Relaxed structures from a DFT study of Ir(acac)3 adsorbed on Ir(111) precovered with 15.5 Si per nm²

They can include metastable forms and reference structures, such as a clean host or a free molecule. Learned potentials proposed many of the starting structures, and made any amorphous part.

A slab (C15H21Ir151O6Si25), relaxed in rev-vdW-DF2 with the first 100 atoms held:
218
Lattice="13.643 0 0 -6.8215 11.8152 0 0 0 37.5" pbc="T T F"
Ir 1.364 0.788 6
Ir 4.093 0.788 6
Ir 6.821 0.788 6
Ir 9.55 0.788 6
Ir 12.279 0.788 6
Ir 0 3.151 6
Ir 2.729 3.151 6
Ir 5.457 3.151 6
Ir 8.186 3.151 6
Ir 10.914 3.151 6
Ir -1.364 5.514 6
Ir 1.364 5.514 6
Ir 4.093 5.514 6
Ir 6.822 5.514 6
Ir 9.55 5.514 6
Ir -2.729 7.877 6
Ir 0 7.877 6
Ir 2.729 7.877 6
Ir 5.457 7.877 6
Ir 8.186 7.877 6
Ir -4.093 10.24 6
Ir -1.364 10.24 6
Ir 1.364 10.24 6
Ir 4.093 10.24 6
Ir 6.822 10.24 6
Ir 0 0 8.228
Ir 2.729 0 8.228
Ir 5.457 0 8.228
Ir 8.186 0 8.228
Ir 10.914 0 8.228
Ir -1.364 2.363 8.228
Ir 1.364 2.363 8.228
Ir 4.093 2.363 8.228
Ir 6.822 2.363 8.228
Ir 9.55 2.363 8.228
Ir -2.729 4.726 8.228
Ir 0 4.726 8.228
Ir 2.729 4.726 8.228
Ir 5.457 4.726 8.228
Ir 8.186 4.726 8.228
Ir -4.093 7.089 8.228
Ir -1.364 7.089 8.228
Ir 1.364 7.089 8.228
Ir 4.093 7.089 8.228
Ir 6.821 7.089 8.228
Ir -5.457 9.452 8.228
Ir -2.729 9.452 8.228
Ir 0 9.452 8.228
Ir 2.729 9.452 8.228
Ir 5.457 9.452 8.228
Ir 0 1.575 10.456
Ir 2.729 1.575 10.456
Ir 5.457 1.575 10.456
Ir 8.186 1.575 10.456
Ir 10.914 1.575 10.456
Ir -1.364 3.938 10.456
Ir 1.364 3.938 10.456
Ir 4.093 3.938 10.456
Ir 6.822 3.938 10.456
Ir 9.55 3.938 10.456
Ir -2.729 6.301 10.456
Ir 0 6.301 10.456
Ir 2.729 6.301 10.456
Ir 5.457 6.301 10.456
Ir 8.186 6.301 10.456
Ir -4.093 8.665 10.456
Ir -1.364 8.665 10.456
Ir 1.364 8.665 10.456
Ir 4.093 8.665 10.456
Ir 6.821 8.665 10.456
Ir -5.457 11.027 10.456
Ir -2.729 11.027 10.456
Ir 0 11.027 10.456
Ir 2.729 11.027 10.456
Ir 5.457 11.027 10.456
Ir 1.364 0.788 12.684
Ir 4.093 0.788 12.684
Ir 6.821 0.788 12.684
Ir 9.55 0.788 12.684
Ir 12.279 0.788 12.684
Ir 0 3.151 12.684
Ir 2.729 3.151 12.684
Ir 5.457 3.151 12.684
Ir 8.186 3.151 12.684
Ir 10.914 3.151 12.684
Ir -1.364 5.514 12.684
Ir 1.364 5.514 12.684
Ir 4.093 5.514 12.684
Ir 6.822 5.514 12.684
Ir 9.55 5.514 12.684
Ir -2.729 7.877 12.684
Ir 0 7.877 12.684
Ir 2.729 7.877 12.684
Ir 5.457 7.877 12.684
Ir 8.186 7.877 12.684
Ir -4.093 10.24 12.684
Ir -1.364 10.24 12.684
Ir 1.364 10.24 12.684
Ir 4.093 10.24 12.684
Ir 6.822 10.24 12.684
Ir -0.002 0.001 14.9
Ir 2.727 0.001 14.9
Ir 5.456 0.001 14.901
Ir 8.184 0.001 14.901
Ir 10.913 0.001 14.901
Ir -1.366 2.364 14.902
Ir 1.362 2.364 14.9
Ir 4.092 2.364 14.9
Ir 6.82 2.364 14.901
Ir 9.549 2.364 14.901
Ir -2.73 4.726 14.901
Ir -0.001 4.727 14.902
Ir 2.727 4.727 14.902
Ir 5.456 4.726 14.901
Ir 8.184 4.726 14.9
Ir -4.094 7.09 14.9
Ir -1.365 7.09 14.901
Ir 1.363 7.09 14.902
Ir 4.091 7.089 14.9
Ir 6.82 7.09 14.9
Ir -5.459 9.453 14.9
Ir -2.73 9.452 14.9
Ir -0.002 9.453 14.901
Ir 2.727 9.453 14.9
Ir 5.456 9.453 14.9
Ir 0.001 1.574 17.2
Ir 2.729 1.575 17.191
Ir 5.459 1.575 17.196
Ir 8.187 1.575 17.2
Ir 10.916 1.574 17.201
Ir -1.363 3.937 17.2
Ir 1.365 3.937 17.201
Ir 4.094 3.938 17.2
Ir 6.822 3.937 17.2
Ir 9.552 3.937 17.198
Ir -2.726 6.3 17.196
Ir 0.001 6.3 17.201
Ir 2.73 6.301 17.202
Ir 5.458 6.3 17.197
Ir 8.187 6.3 17.192
Ir -4.092 8.666 17.198
Ir -1.364 8.663 17.201
Ir 1.364 8.663 17.197
Ir 4.094 8.664 17.193
Ir 6.824 8.665 17.197
Ir -5.459 11.024 17.196
Ir -2.727 11.025 17.194
Ir 0 11.027 17.201
Ir 2.729 11.028 17.196
Ir 5.459 11.027 17.197
Si 4.095 2.358 19.147
Si 8.192 4.724 19.148
Si -4.089 7.09 19.142
Si 6.828 7.087 19.144
Si 2.73 9.451 19.143
Si 5.463 9.452 19.149
Si -4.096 11.808 19.137
Si 5.456 -0.001 19.151
Si -1.36 2.36 19.157
Si 1.369 2.356 19.154
Si 6.825 2.36 19.155
Si 9.555 2.361 19.155
Si -2.727 4.726 19.156
Si 0.002 4.722 19.156
Si 2.731 4.723 19.157
Si 5.461 4.725 19.157
Si -1.363 7.086 19.156
Si 1.368 7.088 19.156
Si 4.101 7.092 19.151
Si -5.455 9.448 19.166
Si 0.003 9.449 19.156
Si -2.728 9.452 19.159
Si -6.816 11.811 19.162
Si 1.368 11.813 19.156
Si 4.098 11.808 19.154
H 3.758 0.491 21.913
H 7.796 5.989 22.105
H 3.965 8.514 22.069
H 9.356 6.851 22.244
H 5.956 7.367 22.232
H 4.122 10.291 22.221
H 2.37 1.529 22.305
C 3.263 1.048 22.727
C 4.238 9.331 22.748
C 8.435 6.572 22.779
C 6.426 8.089 22.9
H 3.967 1.809 23.088
C 7.748 7.808 23.286
C 5.645 9.199 23.259
H 8.734 5.945 23.634
H 3.54 9.344 23.6
O -5.118 11.383 23.673
C 2.869 0.091 23.816
O 6.011 10.169 24.025
O 8.475 8.519 24.075
H 4.731 0.352 24.801
C -3.042 11.638 24.854
Ir 7.745 10.124 25.032
C -3.209 10.764 25.934
O -6.534 11.772 25.986
O -4.258 10.062 26.189
O 6.897 8.815 26.294
H -1.215 11.176 26.681
H 12.167 1.772 26.775
C -2.098 10.579 26.933
H -1.818 9.517 26.975
C 6.331 11.705 27.007
C 6.146 9.201 27.265
H 4.917 7.454 27.399
C 12.74 1.233 27.544
C 5.861 10.529 27.617
H -0.009 1.834 27.761
H -2.453 10.861 27.935
C 5.55 8.068 28.057
H 6.355 7.418 28.429
H 12.131 1.146 28.451
H 5.204 10.666 28.475
H 4.951 8.425 28.902

A slab (C15H21Ir151O6Si25), relaxed in rev-vdW-DF2 with the first 100 atoms held:
218
Lattice="13.643 0 0 -6.8215 11.8152 0 0 0 37.5" pbc="T T F"
Ir 1.364 0.788 6
Ir 4.093 0.788 6
Ir 6.821 0.788 6
Ir 9.55 0.788 6
Ir 12.279 0.788 6
Ir 0 3.151 6
Ir 2.729 3.151 6
Ir 5.457 3.151 6
Ir 8.186 3.151 6
Ir 10.914 3.151 6
Ir -1.364 5.514 6
Ir 1.364 5.514 6
Ir 4.093 5.514 6
Ir 6.822 5.514 6
Ir 9.55 5.514 6
Ir -2.729 7.877 6
Ir 0 7.877 6
Ir 2.729 7.877 6
Ir 5.457 7.877 6
Ir 8.186 7.877 6
Ir -4.093 10.24 6
Ir -1.364 10.24 6
Ir 1.364 10.24 6
Ir 4.093 10.24 6
Ir 6.822 10.24 6
Ir 0 0 8.228
Ir 2.729 0 8.228
Ir 5.457 0 8.228
Ir 8.186 0 8.228
Ir 10.914 0 8.228
Ir -1.364 2.363 8.228
Ir 1.364 2.363 8.228
Ir 4.093 2.363 8.228
Ir 6.822 2.363 8.228
Ir 9.55 2.363 8.228
Ir -2.729 4.726 8.228
Ir 0 4.726 8.228
Ir 2.729 4.726 8.228
Ir 5.457 4.726 8.228
Ir 8.186 4.726 8.228
Ir -4.093 7.089 8.228
Ir -1.364 7.089 8.228
Ir 1.364 7.089 8.228
Ir 4.093 7.089 8.228
Ir 6.821 7.089 8.228
Ir -5.457 9.452 8.228
Ir -2.729 9.452 8.228
Ir 0 9.452 8.228
Ir 2.729 9.452 8.228
Ir 5.457 9.452 8.228
Ir 0 1.575 10.456
Ir 2.729 1.575 10.456
Ir 5.457 1.575 10.456
Ir 8.186 1.575 10.456
Ir 10.914 1.575 10.456
Ir -1.364 3.938 10.456
Ir 1.364 3.938 10.456
Ir 4.093 3.938 10.456
Ir 6.822 3.938 10.456
Ir 9.55 3.938 10.456
Ir -2.729 6.301 10.456
Ir 0 6.301 10.456
Ir 2.729 6.301 10.456
Ir 5.457 6.301 10.456
Ir 8.186 6.301 10.456
Ir -4.093 8.665 10.456
Ir -1.364 8.665 10.456
Ir 1.364 8.665 10.456
Ir 4.093 8.665 10.456
Ir 6.821 8.665 10.456
Ir -5.457 11.027 10.456
Ir -2.729 11.027 10.456
Ir 0 11.027 10.456
Ir 2.729 11.027 10.456
Ir 5.457 11.027 10.456
Ir 1.364 0.788 12.684
Ir 4.093 0.788 12.684
Ir 6.821 0.788 12.684
Ir 9.55 0.788 12.684
Ir 12.279 0.788 12.684
Ir 0 3.151 12.684
Ir 2.729 3.151 12.684
Ir 5.457 3.151 12.684
Ir 8.186 3.151 12.684
Ir 10.914 3.151 12.684
Ir -1.364 5.514 12.684
Ir 1.364 5.514 12.684
Ir 4.093 5.514 12.684
Ir 6.822 5.514 12.684
Ir 9.55 5.514 12.684
Ir -2.729 7.877 12.684
Ir 0 7.877 12.684
Ir 2.729 7.877 12.684
Ir 5.457 7.877 12.684
Ir 8.186 7.877 12.684
Ir -4.093 10.24 12.684
Ir -1.364 10.24 12.684
Ir 1.364 10.24 12.684
Ir 4.093 10.24 12.684
Ir 6.822 10.24 12.684
Ir 2.727 0.001 14.9
Ir 5.456 0.001 14.9
Ir 8.185 0.001 14.901
Ir 10.912 0.001 14.901
Ir 13.641 0.001 14.9
Ir -1.366 2.364 14.9
Ir 1.363 2.364 14.9
Ir 4.091 2.365 14.9
Ir 6.82 2.364 14.9
Ir 9.549 2.364 14.9
Ir -2.73 4.727 14.9
Ir -0.001 4.727 14.901
Ir 2.727 4.727 14.902
Ir 5.456 4.727 14.902
Ir 8.184 4.727 14.901
Ir -1.365 7.09 14.901
Ir 1.363 7.09 14.901
Ir 4.091 7.09 14.902
Ir 6.819 7.09 14.901
Ir 9.548 7.09 14.901
Ir -2.73 9.453 14.901
Ir -0.001 9.453 14.901
Ir 2.727 9.453 14.902
Ir 5.456 9.453 14.901
Ir 8.184 9.452 14.9
Ir 0.001 1.576 17.196
Ir 2.73 1.575 17.196
Ir 5.458 1.575 17.193
Ir 8.187 1.575 17.196
Ir 10.915 1.575 17.201
Ir -1.362 3.937 17.195
Ir 1.365 3.938 17.202
Ir 4.094 3.937 17.203
Ir 6.823 3.938 17.201
Ir 9.55 3.937 17.195
Ir -2.728 6.302 17.193
Ir 0.001 6.301 17.198
Ir 2.729 6.301 17.2
Ir 5.458 6.301 17.2
Ir 8.186 6.301 17.198
Ir -4.091 8.665 17.201
Ir -1.364 8.665 17.201
Ir 1.364 8.664 17.201
Ir 4.094 8.664 17.199
Ir 6.822 8.664 17.2
Ir -5.457 11.026 17.193
Ir -2.728 11.025 17.197
Ir 0.001 11.025 17.195
Ir 2.729 11.026 17.2
Ir 5.457 11.026 17.197
Si 6.825 2.358 19.149
Si -2.724 4.721 19.14
Si -4.09 7.09 19.147
Si -6.821 11.814 19.144
Si -4.091 11.811 19.146
Si -1.363 11.81 19.144
Si 1.364 11.813 19.149
Si -1.36 2.361 19.155
Si 1.369 2.357 19.153
Si 4.098 2.354 19.154
Si 9.554 2.361 19.155
Si 0 4.727 19.155
Si 2.731 4.725 19.156
Si 5.461 4.725 19.156
Si 8.193 4.726 19.155
Si -1.361 7.089 19.15
Si 1.366 7.088 19.157
Si 4.095 7.088 19.155
Si 6.824 7.088 19.156
Si 2.732 9.449 19.156
Si -5.452 9.453 19.156
Si -2.724 9.45 19.168
Si 0.002 9.451 19.16
Si 5.462 9.451 19.156
Si 4.095 11.812 19.156
H -3.351 6.115 21.869
H -5.87 10.861 22.142
H 1.483 0.749 22.196
H 3.787 0.827 22.248
H 6.044 1.293 22.164
H 0.195 11.608 22.198
H -1.642 6.075 22.342
C -2.664 5.909 22.709
C 6.365 0.454 22.793
C -5.44 11.646 22.786
C -2.93 11.808 22.943
H -2.793 4.859 23.002
C -4.123 11.177 23.337
C -1.62 11.482 23.328
H 6.969 0.833 23.632
H -6.147 11.811 23.613
O -2.407 8.004 23.729
C -2.968 6.853 23.836
O -1.278 10.534 24.132
O -4.224 10.189 24.157
H 9.424 5.425 24.786
C 9.81 6.44 24.866
Ir -2.634 9.435 25.119
C 9.376 7.186 25.968
O -1.092 8.573 26.073
O -3.924 8.394 26.253
O -2.854 10.95 26.416
H 8.166 5.543 26.705
H 1.378 8.252 26.916
C 8.413 6.581 26.954
H 7.489 7.178 26.973
C -0.578 9.085 27.134
C -2.069 11.1 27.424
H 4.54 1.403 27.636
C 0.589 8.307 27.679
C -1.005 10.256 27.782
H 0.275 7.274 27.894
H 8.845 6.622 27.964
C 4.445 0.5 28.257
H 3.402 0.453 28.602
H 0.998 8.758 28.59
H -0.448 10.541 28.673
H 5.111 0.586 29.123

A slab (C15H21Ir151O6Si25), relaxed in rev-vdW-DF2 with the first 100 atoms held:
218
Lattice="13.643 0 0 -6.8215 11.8152 0 0 0 37.5" pbc="T T F"
Ir 1.364 0.788 6
Ir 4.093 0.788 6
Ir 6.821 0.788 6
Ir 9.55 0.788 6
Ir 12.279 0.788 6
Ir 0 3.151 6
Ir 2.729 3.151 6
Ir 5.457 3.151 6
Ir 8.186 3.151 6
Ir 10.914 3.151 6
Ir -1.364 5.514 6
Ir 1.364 5.514 6
Ir 4.093 5.514 6
Ir 6.822 5.514 6
Ir 9.55 5.514 6
Ir -2.729 7.877 6
Ir 0 7.877 6
Ir 2.729 7.877 6
Ir 5.457 7.877 6
Ir 8.186 7.877 6
Ir -4.093 10.24 6
Ir -1.364 10.24 6
Ir 1.364 10.24 6
Ir 4.093 10.24 6
Ir 6.822 10.24 6
Ir 0 0 8.228
Ir 2.729 0 8.228
Ir 5.457 0 8.228
Ir 8.186 0 8.228
Ir 10.914 0 8.228
Ir -1.364 2.363 8.228
Ir 1.364 2.363 8.228
Ir 4.093 2.363 8.228
Ir 6.822 2.363 8.228
Ir 9.55 2.363 8.228
Ir -2.729 4.726 8.228
Ir 0 4.726 8.228
Ir 2.729 4.726 8.228
Ir 5.457 4.726 8.228
Ir 8.186 4.726 8.228
Ir -4.093 7.089 8.228
Ir -1.364 7.089 8.228
Ir 1.364 7.089 8.228
Ir 4.093 7.089 8.228
Ir 6.821 7.089 8.228
Ir -5.457 9.452 8.228
Ir -2.729 9.452 8.228
Ir 0 9.452 8.228
Ir 2.729 9.452 8.228
Ir 5.457 9.452 8.228
Ir 0 1.575 10.456
Ir 2.729 1.575 10.456
Ir 5.457 1.575 10.456
Ir 8.186 1.575 10.456
Ir 10.914 1.575 10.456
Ir -1.364 3.938 10.456
Ir 1.364 3.938 10.456
Ir 4.093 3.938 10.456
Ir 6.822 3.938 10.456
Ir 9.55 3.938 10.456
Ir -2.729 6.301 10.456
Ir 0 6.301 10.456
Ir 2.729 6.301 10.456
Ir 5.457 6.301 10.456
Ir 8.186 6.301 10.456
Ir -4.093 8.665 10.456
Ir -1.364 8.665 10.456
Ir 1.364 8.665 10.456
Ir 4.093 8.665 10.456
Ir 6.821 8.665 10.456
Ir -5.457 11.027 10.456
Ir -2.729 11.027 10.456
Ir 0 11.027 10.456
Ir 2.729 11.027 10.456
Ir 5.457 11.027 10.456
Ir 1.364 0.788 12.684
Ir 4.093 0.788 12.684
Ir 6.821 0.788 12.684
Ir 9.55 0.788 12.684
Ir 12.279 0.788 12.684
Ir 0 3.151 12.684
Ir 2.729 3.151 12.684
Ir 5.457 3.151 12.684
Ir 8.186 3.151 12.684
Ir 10.914 3.151 12.684
Ir -1.364 5.514 12.684
Ir 1.364 5.514 12.684
Ir 4.093 5.514 12.684
Ir 6.822 5.514 12.684
Ir 9.55 5.514 12.684
Ir -2.729 7.877 12.684
Ir 0 7.877 12.684
Ir 2.729 7.877 12.684
Ir 5.457 7.877 12.684
Ir 8.186 7.877 12.684
Ir -4.093 10.24 12.684
Ir -1.364 10.24 12.684
Ir 1.364 10.24 12.684
Ir 4.093 10.24 12.684
Ir 6.822 10.24 12.684
Ir -0.001 0.001 14.901
Ir 2.727 0.001 14.9
Ir 5.456 0.001 14.9
Ir 8.185 0.001 14.9
Ir 10.913 0.001 14.9
Ir -1.366 2.364 14.901
Ir 1.363 2.364 14.901
Ir 4.091 2.364 14.901
Ir 6.82 2.364 14.901
Ir 9.548 2.364 14.9
Ir -2.73 4.727 14.901
Ir -0.002 4.727 14.902
Ir 2.727 4.727 14.902
Ir 5.456 4.727 14.901
Ir 8.184 4.727 14.901
Ir -4.094 7.09 14.9
Ir -1.365 7.09 14.9
Ir 1.363 7.09 14.902
Ir 4.091 7.09 14.901
Ir 6.82 7.09 14.901
Ir -5.459 9.453 14.901
Ir -2.73 9.453 14.9
Ir -0.001 9.453 14.9
Ir 2.727 9.453 14.901
Ir 5.456 9.452 14.901
Ir 0.002 1.575 17.196
Ir 2.729 1.574 17.201
Ir 5.458 1.575 17.199
Ir 8.187 1.575 17.201
Ir 10.916 1.576 17.195
Ir -1.363 3.937 17.203
Ir 1.366 3.938 17.2
Ir 4.094 3.938 17.2
Ir 6.822 3.938 17.198
Ir 9.552 3.938 17.197
Ir -2.726 6.301 17.196
Ir 0.001 6.301 17.203
Ir 2.73 6.301 17.2
Ir 5.458 6.301 17.2
Ir 8.186 6.301 17.195
Ir -4.093 8.665 17.197
Ir -1.363 8.663 17.194
Ir 1.366 8.664 17.201
Ir 4.094 8.664 17.199
Ir 6.824 8.664 17.202
Ir -5.455 11.026 17.199
Ir -2.729 11.028 17.194
Ir 0.002 11.027 17.196
Ir 2.729 11.027 17.197
Ir 5.459 11.026 17.194
Si 10.917 0.001 19.142
Si 8.189 4.723 19.148
Si -4.09 7.089 19.145
Si 5.463 9.45 19.149
Si -2.727 9.452 19.146
Si 0.001 9.452 19.147
Si -6.814 11.814 19.147
Si -1.362 11.812 19.147
Si -1.36 2.356 19.155
Si 1.368 2.359 19.157
Si 4.096 2.361 19.156
Si 6.824 2.361 19.156
Si 9.554 2.361 19.155
Si -2.728 4.726 19.154
Si 0.005 4.723 19.157
Si 2.733 4.723 19.155
Si 5.461 4.725 19.156
Si -1.365 7.091 19.154
Si 1.369 7.087 19.156
Si 4.097 7.086 19.156
Si 6.827 7.087 19.155
Si -5.452 9.451 19.167
Si 2.735 9.452 19.156
Si -4.089 11.811 19.16
Si 1.368 11.813 19.156
H 5.243 10.759 21.859
H 9.65 5.78 22.215
H 7.918 6.21 22.163
H -2.75 7.725 22.247
H -1.187 9.418 22.161
H -1.983 11.017 22.188
H 12.762 0.476 22.413
C 5.321 11.439 22.726
C 8.812 6.168 22.807
C -1.741 10.126 22.789
C -3.402 8.239 22.954
H 4.311 11.781 22.982
C -3.005 9.529 23.34
C 9.094 7.535 23.363
H 8.586 5.474 23.631
H -1.101 10.461 23.619
O 7.258 10.617 23.758
C 5.98 10.711 23.861
O 8.209 7.949 24.2
O -3.634 10.306 24.154
H 4.116 10.354 24.811
C 5.188 10.18 24.895
Ir -5.265 9.706 25.152
C 5.613 9.443 26.008
O -5.219 11.478 26.096
O 6.829 9.134 26.297
O -4.069 8.755 26.454
H 3.58 9.203 26.726
H 2.571 1.961 26.92
C 4.605 8.933 27.002
H 4.686 7.838 27.074
C -4.514 11.667 27.154
C -3.538 9.361 27.457
C 2.23 1.256 27.692
H -1.879 8.024 27.668
C -3.72 10.709 27.805
H 1.183 1.506 27.918
H 4.832 9.341 27.999
C -2.656 8.48 28.3
H 2.837 1.386 28.595
H -3.254 7.658 28.72
H -3.187 11.05 28.691
H -2.181 9.034 29.118
